Relaxed point defects in NaSn2K3O6 (C2/m)

Each is one defect in a periodic cell, named by the atoms that it adds and removes. Nearby atoms may have rearranged, and its site needn't be the most stable one. Unless it was free, the lattice is the bulk crystal's, which may come from another functional.

O in place of one Na atom (K15Na4O31Sn10, charge +3), loosely relaxed in r2SCAN:
60
Lattice="-7.5433 0 6.124 0 9.7988 0 -6.5961 4.8994 -6.1212" pbc="T T T"
O -6.741 5.184 -5.566
O -6.027 6.239 -5
O -5.895 9.758 -5.038
O -5.503 12.85 -4.982
K -4.775 8.151 -3.175
K -10.37 11.33 -3.055
K -4.719 4.826 -3.05
K -7.565 9.841 -3.04
K -4.701 11.228 -3.043
K -7.469 13.138 -3.01
K -7.583 6.539 -2.876
O -3.934 3.134 -1.194
O -11.901 4.879 -1.235
O -9.452 6.738 -1.194
O -3.925 6.66 -1.234
O -6.425 4.913 -1.101
O -6.652 8.051 -1.091
O -9.243 9.793 -1.089
O -12.359 11.597 -1.136
O -6.683 11.595 -1.097
O -9.485 12.884 -1.135
O -12.44 7.852 -0.937
O -3.432 9.8 -0.908
Sn -2.865 1.799 -0.09
Sn -0.126 3.375 -0.098
Sn -11.156 6.456 -0.135
Sn -2.838 7.989 -0.137
Sn -11.285 13.047 -0.061
Sn -5.681 3.281 0.01
Na -8.453 4.892 0.014
Na -2.873 4.927 -0.034
Sn -5.665 6.541 -0.002
Sn -8.461 8.193 0.013
Na -11.314 9.772 0.017
Sn -8.478 11.422 0.013
Na -5.621 9.802 0.05
O -1.41 0.194 1.096
O -4.531 1.827 1.135
O -1.79 3.108 1.131
O -10.604 4.902 1.082
O -4.904 4.908 1.096
O -7.427 6.735 1.13
O -1.76 6.757 1.127
O -10.319 7.919 1.094
O -4.511 7.97 1.096
O -7.748 9.807 1.138
O -10.29 11.608 1.114
O -7.424 3.072 1.154
K -3.603 9.761 2.913
K -9.445 3.427 2.953
K -6.598 4.91 3.037
K -9.41 6.413 2.983
K -6.622 1.5 3.108
K -3.816 3.416 3.072
K -6.602 8.291 3.082
K -9.424 9.786 3.096
O -8.679 1.95 4.907
O -8.623 7.938 4.933
O -8.341 4.971 4.953
Sn -7.542 6.571 6.08

O in place of one Na atom (K15Na4O31Sn10, charge -1), loosely relaxed in r2SCAN:
60
Lattice="-7.5433 0 6.124 0 9.7988 0 -6.5961 4.8994 -6.1212" pbc="T T T"
Sn -6.585 8.159 -6.087
O -5.814 9.793 -4.964
O -5.492 6.793 -4.936
O -5.481 12.806 -4.921
K -4.764 4.905 -3.115
K -7.496 6.399 -3.106
K -7.503 13.205 -3.099
K -4.685 8.286 -3.02
K -7.535 9.796 -3.049
K -10.355 11.326 -3.045
K -4.695 11.313 -3
O -3.882 3.104 -1.122
O -11.891 4.924 -1.124
O -6.395 4.892 -1.1
O -9.501 6.733 -1.134
O -3.855 6.721 -1.111
O -12.357 7.994 -1.135
O -6.681 7.98 -1.141
O -9.231 9.804 -1.121
O -3.579 9.801 -1.097
O -12.34 11.613 -1.129
O -6.699 11.621 -1.142
O -9.504 12.885 -1.14
Sn -2.78 1.638 0.008
Sn -5.639 3.254 0.023
Na -8.483 4.893 -0.02
Na -2.803 4.901 0.003
Sn -11.317 6.538 0.012
Sn -5.648 6.523 0.005
Sn -8.472 8.163 -0.007
Sn -2.843 8.203 0.045
Na -11.293 9.8 0.011
Na -5.654 9.815 0.031
Sn -8.474 11.443 0.001
Sn -11.319 13.095 0
Sn -14.067 11.431 0.062
O -4.595 1.812 1.137
O -10.545 4.909 1.148
O -4.893 4.905 1.133
O -7.43 6.697 1.126
O -1.752 6.749 1.133
O -10.245 7.988 1.132
O -4.613 7.976 1.149
O -7.727 9.792 1.095
O -10.25 11.638 1.125
O -7.411 3.062 1.166
O -1.773 3.099 1.2
O -2.143 9.801 1.155
K -9.445 3.425 3.039
K -9.42 6.396 3.001
K -6.533 8.241 3.044
K -9.531 9.84 2.974
K -3.772 0.043 3.054
K -3.801 3.353 3.072
K -6.6 4.863 3.081
K -6.762 1.388 3.261
O -8.657 7.852 4.908
O -8.01 9.209 4.864
O -8.667 2.025 4.964
O -8.259 4.955 5.059

O in place of one Na atom (K15Na4O31Sn10, charge -3), loosely relaxed in r2SCAN:
60
Lattice="-7.5433 0 6.124 0 9.7988 0 -6.5961 4.8994 -6.1212" pbc="T T T"
Sn -6.6 11.647 -6.068
O -7.158 13.544 -5.531
O -5.465 6.89 -4.977
O -5.824 9.859 -5.029
K -4.88 4.888 -3.276
K -7.463 6.432 -3.164
K -7.516 9.81 -3.119
K -7.588 13.185 -3.098
K -4.566 8.282 -3.038
K -4.72 11.162 -2.875
O -9.505 6.731 -1.178
O -3.903 6.694 -1.191
O -12.316 8.032 -1.199
O -6.673 8.035 -1.186
O -9.195 9.803 -1.15
O -12.342 11.687 -1.157
O -9.498 12.886 -1.162
O -3.893 3.129 -1.145
O -12.055 4.923 -1.084
O -6.406 4.925 -1.137
O -3.463 9.832 -1.079
O -6.687 11.634 -1.149
Na -8.455 4.931 -0.057
Na -2.812 4.959 -0.096
Sn -2.81 1.726 0.035
Sn -5.663 3.329 -0.009
Sn -11.327 6.56 -0.042
Sn -5.571 6.595 -0.04
Sn -8.444 8.171 -0.038
Na -5.553 9.807 0.043
Na -11.314 9.863 0.021
Sn -8.425 11.431 -0.022
Sn -11.255 13.067 0.007
Sn -2.541 8.281 0.053
O -10.502 4.929 1.043
O -4.698 1.913 1.129
O -7.442 3.132 1.129
O -1.77 3.187 1.147
O -4.918 4.935 1.115
O -7.388 6.738 1.086
O -10.214 8.003 1.089
O -4.548 8.01 1.108
O -7.656 9.791 1.082
O -10.098 11.548 1.108
O -1.905 6.533 1.173
O -2.413 0.291 1.353
O -12.577 12.601 1.406
K -9.522 6.228 2.934
K -9.557 3.351 3.042
K -3.733 3.379 3.019
K -3.78 6.429 3.024
K -6.668 1.55 3.117
K -6.615 4.976 3.067
K -6.696 8.293 3.131
K -3.935 9.725 3.109
K -9.341 9.796 3.1
O -8.79 7.714 4.579
O -8.629 1.953 4.963
O -8.247 4.933 4.995
Sn -7.531 3.348 6.104

O in place of one Na atom (K15Na4O31Sn10, charge +2, atomic moments summing to 0.9 μB), loosely relaxed in r2SCAN:
60
Lattice="-7.5433 0 6.124 0 9.7988 0 -6.5961 4.8994 -6.1212" pbc="T T T"
O -6.74 5.191 -5.526
O -6.028 6.286 -4.986
O -5.887 9.742 -5.036
O -5.492 12.809 -4.953
K -4.775 8.149 -3.175
K -4.73 4.813 -3.069
K -4.679 11.223 -3.053
K -10.367 11.327 -3.052
K -7.553 9.85 -3.048
K -7.468 13.138 -3.025
K -7.6 6.546 -2.886
O -3.937 3.132 -1.196
O -11.911 4.877 -1.226
O -9.461 6.737 -1.19
O -3.918 6.662 -1.238
O -6.431 4.915 -1.115
O -6.649 8.047 -1.098
O -9.238 9.784 -1.098
O -12.358 11.589 -1.149
O -6.678 11.592 -1.107
O -9.494 12.879 -1.144
O -12.434 7.866 -0.952
O -3.437 9.799 -0.919
Sn -2.855 1.799 -0.09
Sn -0.128 3.364 -0.097
Sn -11.172 6.454 -0.134
Sn -2.832 7.996 -0.136
Sn -5.687 3.277 0.001
Na -8.462 4.879 0.002
Na -2.87 4.927 -0.033
Sn -5.671 6.535 -0.009
Sn -8.456 8.194 0.016
Na -11.312 9.776 0.017
Na -5.62 9.803 0.046
Sn -8.478 11.427 0.009
Sn -11.293 13.036 -0.048
O -1.444 0.211 1.105
O -4.526 1.819 1.132
O -1.804 3.133 1.124
O -10.604 4.907 1.086
O -4.904 4.909 1.094
O -7.431 6.726 1.135
O -1.765 6.751 1.125
O -10.324 7.918 1.1
O -4.509 7.968 1.095
O -7.74 9.801 1.142
O -10.271 11.604 1.122
O -7.42 3.078 1.158
K -9.446 3.434 2.95
K -3.61 9.753 2.925
K -6.596 4.908 3.041
K -9.408 6.411 2.987
K -6.624 1.502 3.112
K -3.816 3.411 3.063
K -6.599 8.29 3.09
K -9.409 9.801 3.109
O -8.687 1.967 4.9
O -8.621 7.938 4.934
O -8.329 4.978 4.96
Sn -7.526 6.579 6.093

O in place of one Sn atom (K15Na5O31Sn9, charge +2, atomic moments summing to 1.6 μB), loosely relaxed in r2SCAN:
60
Lattice="-7.5433 0 6.124 0 9.7988 0 -6.5961 4.8994 -6.1212" pbc="T T T"
Na -6.56 5.019 -6.065
O -5.808 9.773 -5.257
O -5.345 6.526 -4.869
O -5.476 12.891 -4.938
K -7.452 6.387 -3.15
K -4.758 8.237 -3.087
K -7.538 9.717 -3.144
K -10.324 11.336 -3.088
K -4.638 4.793 -2.987
K -10.337 4.909 -3.037
K -4.723 11.294 -3.018
K -7.548 13.164 -3.046
O -3.836 6.678 -1.158
O -6.704 7.961 -1.189
O -9.203 9.789 -1.151
O -3.885 3.024 -1.098
O -12.004 4.912 -1.053
O -6.406 4.887 -1.125
O -9.624 6.729 -1.123
O -3.62 9.748 -1.141
O -6.682 11.603 -1.137
O -12.362 11.653 -1.149
O -9.501 12.862 -1.136
O -12.774 8.46 -1.028
O -13.836 8.853 -0.23
Sn -2.954 1.533 0.024
Sn -5.673 3.269 0.009
Na -2.83 4.847 0.046
Na -8.436 4.875 -0.04
Sn -5.657 6.52 -0.043
Sn -2.845 8.129 -0.025
Sn -8.461 8.167 -0.041
Na -11.193 9.849 -0.009
Na -5.692 9.763 -0.011
Sn -8.444 11.42 -0.002
Sn -11.229 13.034 0.013
Sn -11.206 6.392 0.191
O -4.904 4.9 1.106
O -7.452 6.733 1.094
O -1.689 6.689 1.072
O -10.261 7.995 1.12
O -4.6 7.952 1.097
O -2.106 9.738 1.084
O -7.725 9.793 1.101
O -10.245 11.577 1.141
O -4.657 1.8 1.199
O -7.42 3.068 1.161
O -10.417 4.787 1.183
O -2.18 2.987 1.308
K -6.699 5.047 2.893
K -9.438 6.435 3.047
K -6.527 8.334 2.993
K -9.483 9.71 2.966
K -9.382 3.309 3.099
K -6.646 1.562 3.182
K -3.992 3.409 3.191
O -8.788 1.555 4.929
O -8.591 8.038 4.912
O -8.16 4.897 5.1
Sn -7.503 6.797 6.084

O in place of one Sn atom (K15Na5O31Sn9, charge +4), loosely relaxed in r2SCAN:
60
Lattice="-7.5433 0 6.124 0 9.7988 0 -6.5961 4.8994 -6.1212" pbc="T T T"
Na -6.622 14.565 -6.003
O -6.95 6.973 -5.797
O -5.561 12.816 -4.983
O -5.931 6.66 -4.884
K -7.46 9.762 -3.179
K -4.79 8.195 -3.078
K -4.689 4.774 -2.972
K -4.732 11.321 -3.034
K -7.589 13.106 -3.048
K -7.694 6.274 -2.906
O -9.583 6.74 -1.188
O -3.883 6.665 -1.198
O -6.709 7.959 -1.212
O -3.659 9.735 -1.164
O -9.167 9.814 -1.183
O -12.347 11.678 -1.161
O -6.419 4.858 -1.11
O -12.435 8.285 -1.052
O -6.676 11.619 -1.108
O -9.556 12.901 -1.096
O -3.778 2.955 -1.027
O -12.153 5.017 -1.016
O -13.571 8.794 -0.419
Na -2.753 4.87 -0.09
Sn -5.668 6.505 -0.05
Sn -2.887 8.077 -0.053
Sn -8.446 8.19 -0.071
Na -11.135 9.912 -0.063
Sn -5.719 3.279 0.041
Na -8.469 4.87 0.023
Sn -11.173 6.446 0.019
Na -5.765 9.727 -0.018
Sn -8.47 11.446 0.006
Sn -3.158 1.411 0.116
Sn -11.29 13.034 0.05
O -13.254 9.542 0.673
O -1.487 2.684 0.931
O -1.719 6.682 1.047
O -10.397 7.992 1.048
O -4.845 4.87 1.061
O -7.473 6.731 1.058
O -4.624 7.944 1.079
O -2.161 9.743 1.085
O -7.786 9.793 1.112
O -7.459 3.082 1.176
O -10.58 4.878 1.169
O -10.26 11.623 1.182
O -4.734 1.785 1.277
K -6.607 5.02 2.934
K -9.557 9.721 2.934
K -3.743 6.45 3.031
K -9.469 6.539 2.959
K -6.6 8.292 2.975
K -6.65 1.551 3.097
K -3.778 3.44 3.052
K -3.853 9.684 3.104
K -9.347 3.372 3.161
O -8.33 5.254 4.791
O -8.648 8.168 4.919
Sn -7.586 6.739 5.939

O in place of one Sn atom (K15Na5O31Sn9, charge -2, atomic moments summing to 1.7 μB), loosely relaxed in r2SCAN:
60
Lattice="-7.5433 0 6.124 0 9.7988 0 -6.5961 4.8994 -6.1212" pbc="T T T"
Sn -6.581 11.444 -6.1
Na -6.537 4.973 -6.042
O -5.527 12.978 -4.998
O -5.764 10.109 -4.874
O -5.28 6.443 -4.797
K -7.618 9.666 -3.27
K -7.361 6.435 -3.216
K -4.801 8.345 -3.218
K -7.495 13.161 -3.086
K -4.569 4.823 -2.98
K -10.315 4.934 -3
K -10.378 8.273 -3.039
K -4.69 11.419 -3.024
O -12.095 7.859 -1.273
O -3.906 6.76 -1.162
O -6.703 7.984 -1.163
O -12.313 11.632 -1.151
O -3.896 3.07 -1.055
O -12.033 4.858 -1.128
O -6.396 4.896 -1.12
O -9.469 6.675 -1.125
O -9.216 9.807 -1.145
O -3.589 9.841 -1.087
O -6.718 11.632 -1.13
O -9.51 12.869 -1.149
Sn -5.696 3.275 0.038
Na -2.707 4.815 0.027
Na -8.451 4.898 -0.002
Sn -11.299 6.488 0.038
Sn -5.658 6.546 -0.007
Sn -8.48 8.158 -0.041
Sn -2.827 8.163 -0.01
Na -11.443 9.736 0.007
Na -5.705 9.78 -0.041
Sn -8.493 11.423 -0.011
Sn -11.298 13.055 0.016
Sn -2.975 1.615 0.156
O -10.437 4.834 1.102
O -4.94 4.913 1.131
O -7.423 6.724 1.13
O -1.832 6.742 1.143
O -10.236 8.032 1.09
O -4.624 8.002 1.13
O -7.744 9.789 1.108
O -2.099 9.772 1.136
O -4.789 1.75 1.188
O -7.461 3.082 1.161
O -10.23 11.614 1.162
O -2.103 2.963 1.292
K -3.773 6.427 3.049
K -9.491 6.54 3.004
K -9.523 9.766 2.991
K -6.634 1.479 3.093
K -9.352 3.436 3.115
K -6.622 8.25 3.08
K -6.55 4.795 3.235
O -8.427 5.23 4.848
O -8.667 1.664 4.901
O -8.591 8.092 5.007
O -7.851 2.71 5.362

O in place of one Sn atom (K15Na5O31Sn9, charge -4), loosely relaxed in r2SCAN:
60
Lattice="-7.5433 0 6.124 0 9.7988 0 -6.5961 4.8994 -6.1212" pbc="T T T"
Sn -6.593 11.485 -6.097
O -5.529 13.023 -4.995
O -5.743 10.192 -4.818
O -5.206 6.45 -4.71
K -7.611 9.678 -3.282
K -7.334 6.439 -3.234
K -4.812 8.368 -3.191
K -10.331 8.287 -3.052
K -7.466 13.182 -3.094
K -4.543 4.812 -2.974
K -10.313 4.977 -2.984
K -4.596 11.454 -2.997
O -1.546 1.456 -1.399
O -11.944 7.878 -1.284
O -6.678 7.995 -1.158
O -9.184 9.823 -1.16
O -9.49 12.874 -1.16
O -12.022 4.839 -1.128
O -6.392 4.911 -1.106
O -9.368 6.643 -1.145
O -3.912 6.747 -1.122
O -3.706 9.78 -1.057
O -12.287 11.642 -1.129
O -6.71 11.641 -1.135
O -3.935 3.143 -1.026
Sn -8.476 8.147 -0.062
Na -2.64 4.817 0.016
Na -8.439 4.9 0.014
Sn -11.327 6.529 0.014
Sn -5.656 6.551 0.024
Sn -2.837 8.192 0.008
Na -11.469 9.715 0.004
Na -5.711 9.791 -0.005
Sn -8.486 11.43 -0.011
Sn -11.291 13.076 0.025
Sn -2.932 1.637 0.11
Sn -5.694 3.287 0.059
O -10.415 4.839 1.086
O -7.421 6.737 1.137
O -10.204 8.029 1.074
O -7.743 9.784 1.097
O -4.763 1.764 1.166
O -7.46 3.076 1.156
O -4.978 4.923 1.185
O -1.856 6.769 1.186
O -4.645 8.003 1.177
O -2.123 9.783 1.171
O -10.223 11.617 1.151
O -2.076 2.969 1.293
K -9.581 9.674 2.937
K -9.537 6.537 3.01
K -6.558 1.421 3.069
K -3.808 6.421 3.073
K -6.684 8.215 3.132
K -9.317 3.446 3.205
K -6.572 4.623 3.401
O -7.859 2.306 4.943
O -8.423 5.365 4.853
O -8.61 8.166 5.042
Na -7.531 0.291 6.111

O in place of one Sn atom (K15Na5O31Sn9, charge -6), loosely relaxed in r2SCAN:
60
Lattice="-7.5433 0 6.124 0 9.7988 0 -6.5961 4.8994 -6.1212" pbc="T T T"
Na -6.524 5.057 -6.002
Sn -6.542 11.471 -6.006
O -5.495 12.975 -4.857
O -5.814 10.079 -4.784
O -5.252 6.378 -4.556
K -4.681 8.399 -3.249
K -7.636 9.658 -3.201
K -7.405 6.471 -3.144
K -10.346 11.283 -3.04
K -4.575 11.387 -2.991
K -7.464 13.222 -3.022
K -4.467 4.733 -2.891
K -10.355 5.09 -2.938
O -6.628 8.04 -1.19
O -9.175 9.787 -1.18
O -6.645 11.557 -1.233
O -9.529 12.857 -1.213
O -1.238 1.628 -1.14
O -6.361 4.924 -1.128
O -9.315 6.649 -1.12
O -3.848 6.787 -1.125
O -3.911 3.113 -1.011
O -11.965 4.773 -0.977
O -12.007 7.608 -0.977
O -3.624 9.772 -1.045
O -12.328 11.756 -1.038
Sn -8.482 11.386 -0.089
Na -8.402 4.903 0.01
Sn -5.624 6.583 -0.047
Sn -8.487 8.171 -0.046
Na -5.665 9.803 -0.024
Sn -2.812 1.676 0.095
Sn -5.674 3.251 0.116
Na -2.74 4.866 0.105
Sn -2.803 8.216 0.056
Sn -11.237 13.011 0.106
Sn -11.213 6.422 0.269
O -7.531 3.048 0.882
O -4.89 4.985 1.073
O -7.377 6.811 1.053
O -7.717 9.788 1.077
O -4.711 1.719 1.153
O -10.33 4.793 1.204
O -1.837 6.813 1.248
O -4.625 8.007 1.194
O -2.105 9.786 1.235
O -10.151 11.641 1.2
O -10.047 7.933 1.277
O -2.114 3.04 1.385
K -9.474 9.844 3.038
K -6.571 5.715 3.099
K -6.634 8.413 3.133
K -9.092 3.427 3.159
K -4.13 3.425 3.221
O -6.698 3.563 3.217
K -9.497 6.466 3.188
K -6.635 1.367 3.268
O -8.43 5.289 5.043
O -8.556 8.148 5.087
Na -7.328 3.455 5.712

O in place of one Sn atom (K15Na5O31Sn9, charge +3, atomic moments summing to 0.9 μB), loosely relaxed in r2SCAN:
60
Lattice="-7.5433 0 6.124 0 9.7988 0 -6.5961 4.8994 -6.1212" pbc="T T T"
Na -6.623 14.501 -5.995
O -5.547 12.795 -4.981
O -5.873 6.588 -4.923
K -7.465 9.735 -3.231
K -4.812 8.194 -3.111
K -7.579 13.097 -3.064
K -4.705 4.781 -2.981
K -4.728 11.31 -3.04
K -7.691 6.291 -2.943
O -9.617 6.742 -1.173
O -3.904 6.663 -1.198
O -6.734 7.959 -1.209
O -3.639 9.745 -1.158
O -9.156 9.829 -1.195
O -12.336 11.709 -1.199
O -6.433 4.863 -1.11
O -6.675 11.621 -1.108
O -9.541 12.916 -1.105
O -3.808 2.957 -1.025
O -12.151 4.996 -1.035
O -12.28 8.237 -1.018
O -13.472 8.804 -0.382
Na -2.761 4.854 -0.099
Sn -8.481 8.187 -0.061
Na -11.121 9.948 -0.063
Sn -5.71 3.28 0.041
Na -8.495 4.893 0.034
Sn -11.271 6.509 0.026
Sn -5.683 6.512 -0.042
Sn -2.883 8.064 -0.044
Na -5.773 9.725 -0.029
Sn -8.472 11.459 0.001
Sn -11.302 13.065 0.027
Sn -3.13 1.42 0.136
O -0.358 1.953 0.252
O -13.193 9.689 0.709
O -1.498 2.652 0.857
O -4.867 4.879 1.077
O -7.475 6.732 1.073
O -1.731 6.657 1.05
O -4.639 7.947 1.08
O -10.357 8.017 1.072
O -2.189 9.701 1.112
O -7.785 9.804 1.11
O -7.455 3.092 1.18
O -10.613 4.92 1.165
O -10.249 11.654 1.177
O -4.731 1.787 1.287
K -9.55 9.736 2.946
K -6.601 5.001 2.989
K -9.486 6.545 2.954
K -3.745 6.462 3.029
K -6.622 8.31 2.984
K -6.647 1.575 3.128
K -3.779 3.447 3.064
K -3.854 9.689 3.123
K -9.362 3.378 3.156
O -8.395 5.244 4.791
O -8.649 8.121 4.937
Sn -7.555 6.675 5.961

O in place of one Sn atom (K15Na5O31Sn9, charge +1, atomic moments summing to 0.8 μB), loosely relaxed in r2SCAN:
60
Lattice="-7.5433 0 6.124 0 9.7988 0 -6.5961 4.8994 -6.1212" pbc="T T T"
Na -6.573 5.102 -6.067
O -5.797 9.799 -5.258
O -5.475 12.886 -4.933
O -5.284 6.522 -4.824
K -7.392 6.401 -3.231
K -7.549 9.686 -3.184
K -4.75 8.247 -3.081
K -10.331 11.317 -3.086
K -4.63 4.782 -2.987
K -10.348 4.928 -3.041
K -4.728 11.285 -2.999
K -7.55 13.17 -3.043
O -1.266 1.629 -1.169
O -3.837 6.668 -1.151
O -6.717 7.946 -1.186
O -9.209 9.781 -1.161
O -6.709 11.59 -1.154
O -3.914 3.038 -1.122
O -6.406 4.874 -1.118
O -9.635 6.734 -1.113
O -3.663 9.732 -1.123
O -12.364 11.666 -1.15
O -9.506 12.853 -1.147
O -12.009 4.905 -1.047
O -12.748 8.485 -1.039
O -13.822 8.863 -0.24
Na -8.436 4.873 -0.052
Sn -2.935 1.552 0.02
Sn -5.666 3.23 0.012
Na -2.811 4.818 0.043
Sn -5.656 6.508 -0.043
Sn -8.471 8.164 -0.034
Sn -2.871 8.151 -0.017
Na -11.188 9.844 -0.004
Na -5.697 9.761 0.002
Sn -8.451 11.412 -0.005
Sn -11.229 13.041 0.012
Sn -11.201 6.39 0.214
O -4.909 4.885 1.105
O -7.451 6.726 1.099
O -1.702 6.7 1.073
O -4.62 7.931 1.12
O -10.237 8.008 1.143
O -2.104 9.719 1.108
O -7.738 9.79 1.108
O -10.25 11.573 1.136
O -4.702 1.755 1.176
O -2.107 2.985 1.243
O -7.431 3.061 1.155
O -10.385 4.772 1.176
K -6.702 5.029 2.885
K -6.543 8.343 2.998
K -9.477 9.752 3.026
K -9.393 3.31 3.124
K -3.912 3.362 3.103
K -9.448 6.431 3.052
K -6.68 1.585 3.232
O -8.607 8.03 4.913
O -8.154 4.932 5.088
Sn -7.51 6.803 6.086

O in place of one Sn atom (K15Na5O31Sn9, charge -1, atomic moments summing to 0.9 μB), loosely relaxed in r2SCAN:
60
Lattice="-7.5433 0 6.124 0 9.7988 0 -6.5961 4.8994 -6.1212" pbc="T T T"
Sn -6.582 11.501 -6.099
Na -6.52 4.965 -6.022
O -5.505 12.958 -4.991
O -5.796 10.092 -4.922
O -5.257 6.412 -4.724
K -7.641 9.676 -3.253
K -7.357 6.438 -3.228
K -4.816 8.352 -3.203
K -7.48 13.169 -3.093
K -10.292 4.883 -2.997
K -4.708 11.391 -3.023
K -4.552 4.784 -2.943
O -3.911 6.783 -1.163
O -12.613 7.795 -1.197
O -6.746 7.967 -1.172
O -9.272 9.783 -1.154
O -12.321 11.613 -1.161
O -9.508 12.848 -1.157
O -3.86 3.062 -1.061
O -12.007 4.85 -1.098
O -6.405 4.89 -1.127
O -9.622 6.697 -1.123
O -3.531 9.887 -1.096
O -6.718 11.615 -1.147
Sn -8.522 8.149 -0.054
Na -5.696 9.771 -0.078
Sn -5.694 3.268 0.016
Na -8.457 4.873 -0.022
Sn -5.671 6.549 -0.024
Sn -2.833 8.187 -0.012
Na -11.431 9.773 0.033
Sn -8.495 11.405 -0.029
Sn -11.279 13.013 0.015
Na -2.731 4.837 0.063
Sn -11.296 6.397 0.14
Sn -2.947 1.646 0.186
O -7.452 3.056 1.148
O -10.405 4.776 1.136
O -4.949 4.915 1.117
O -7.466 6.711 1.105
O -1.825 6.769 1.129
O -10.291 8.033 1.083
O -4.641 8.016 1.117
O -7.756 9.76 1.072
O -2.077 9.791 1.128
O -4.776 1.744 1.155
O -10.233 11.574 1.154
O -2.147 2.999 1.357
K -6.552 1.349 2.934
K -3.761 6.423 3.022
K -9.543 6.551 3.02
K -9.454 9.812 3.029
K -3.955 3.352 3.133
K -6.659 4.89 3.088
K -6.617 8.217 3.071
K -9.338 3.371 3.161
O -8.202 1.828 4.933
O -8.432 5.26 4.868
O -8.587 8.099 4.995
O -7.406 2.971 5.379

O in place of one Sn atom (K15Na5O31Sn9, charge -3, atomic moments summing to 0.9 μB), loosely relaxed in r2SCAN:
60
Lattice="-7.5433 0 6.124 0 9.7988 0 -6.5961 4.8994 -6.1212" pbc="T T T"
Sn -6.594 11.445 -6.112
Na -6.544 5.031 -6.041
O -5.528 12.987 -5.003
O -5.758 10.15 -4.843
O -5.239 6.433 -4.739
K -7.616 9.664 -3.272
K -7.339 6.431 -3.209
K -4.805 8.357 -3.214
K -7.482 13.163 -3.086
K -4.552 4.813 -2.968
K -10.323 4.968 -2.99
K -10.371 8.275 -3.023
K -4.66 11.434 -3.01
O -12.057 7.84 -1.27
O -6.688 7.987 -1.151
O -9.498 12.866 -1.161
O -12.041 4.845 -1.127
O -6.385 4.892 -1.11
O -9.424 6.657 -1.121
O -3.913 6.765 -1.144
O -9.2 9.809 -1.149
O -3.609 9.832 -1.068
O -12.303 11.628 -1.148
O -6.705 11.628 -1.132
O -3.892 3.088 -1.038
Na -2.669 4.809 0.03
Na -8.443 4.892 0.002
Sn -11.316 6.509 0.034
Sn -5.654 6.543 0.013
Sn -8.479 8.148 -0.043
Sn -2.826 8.174 0.004
Na -11.468 9.715 0.003
Na -5.69 9.785 -0.02
Sn -8.487 11.421 -0.016
Sn -11.299 13.057 0.006
Sn -2.931 1.625 0.149
Sn -5.683 3.271 0.052
O -10.429 4.83 1.079
O -7.419 6.721 1.138
O -10.22 8.042 1.092
O -7.74 9.785 1.104
O -10.233 11.604 1.144
O -4.774 1.753 1.184
O -7.459 3.072 1.153
O -4.948 4.912 1.156
O -1.842 6.752 1.164
O -4.629 8.003 1.152
O -2.101 9.77 1.164
O -2.09 2.959 1.32
K -9.522 6.547 3.016
K -9.545 9.742 2.976
K -6.634 1.463 3.103
K -9.382 3.45 3.078
K -3.79 6.419 3.058
K -6.652 8.231 3.103
K -6.571 4.706 3.306
O -8.793 1.593 4.838
O -8.437 5.295 4.84
O -7.904 2.721 5.013
O -8.601 8.142 5.025

O in place of one Sn atom (K15Na5O31Sn9, charge -5, atomic moments summing to 0.9 μB), loosely relaxed in r2SCAN:
60
Lattice="-7.5433 0 6.124 0 9.7988 0 -6.5961 4.8994 -6.1212" pbc="T T T"
Na -6.567 5.028 -6.007
Na -6.538 8.211 -6.007
Sn -6.561 11.508 -5.99
O -5.823 10.124 -4.754
O -5.523 13.04 -4.845
O -5.337 6.526 -4.695
K -4.701 8.41 -3.181
K -7.399 6.428 -3.115
K -7.618 9.701 -3.142
K -10.33 11.338 -3.081
K -10.381 4.996 -3.005
K -4.598 11.453 -2.961
K -7.462 13.191 -2.968
K -4.513 4.868 -2.898
O -9.219 9.775 -1.158
O -9.587 12.858 -1.205
O -9.42 6.71 -1.12
O -3.852 6.81 -1.135
O -12.178 7.751 -1.136
O -6.671 8.015 -1.13
O -3.615 9.78 -1.082
O -6.686 11.593 -1.076
O -3.924 3.169 -1.001
O -11.983 4.868 -1.003
O -6.365 4.929 -1.045
O -12.363 11.855 -1.026
Sn -8.567 11.387 -0.059
Na -8.474 5.03 -0.037
Sn -5.61 6.574 0.029
Sn -8.481 8.167 -0.002
Sn -2.807 8.235 0.033
Na -5.66 9.818 -0.001
Sn -2.796 1.687 0.05
Na -2.704 4.883 0.059
Sn -11.303 6.55 0.139
Sn -11.267 13.104 0.128
Sn -5.673 3.281 0.222
O -7.809 3.22 0.813
O -4.576 1.655 1.1
O -4.756 5.059 1.109
O -7.756 9.809 1.119
O -10.416 4.904 1.189
O -7.382 6.756 1.153
O -1.825 6.816 1.223
O -10.133 7.944 1.219
O -4.616 8.05 1.184
O -2.063 9.787 1.205
O -10.223 11.68 1.225
O -1.97 3.038 1.325
O -6.325 3.242 2.181
K -9.546 9.813 3.008
K -3.859 3.282 3.085
K -8.996 3.484 3.094
K -9.355 6.482 3.131
K -6.606 8.232 3.092
K -6.791 1.269 3.424
K -6.12 4.936 3.842
O -8.792 1.674 4.909
O -8.309 5.204 5.021
O -8.56 8.128 5.068
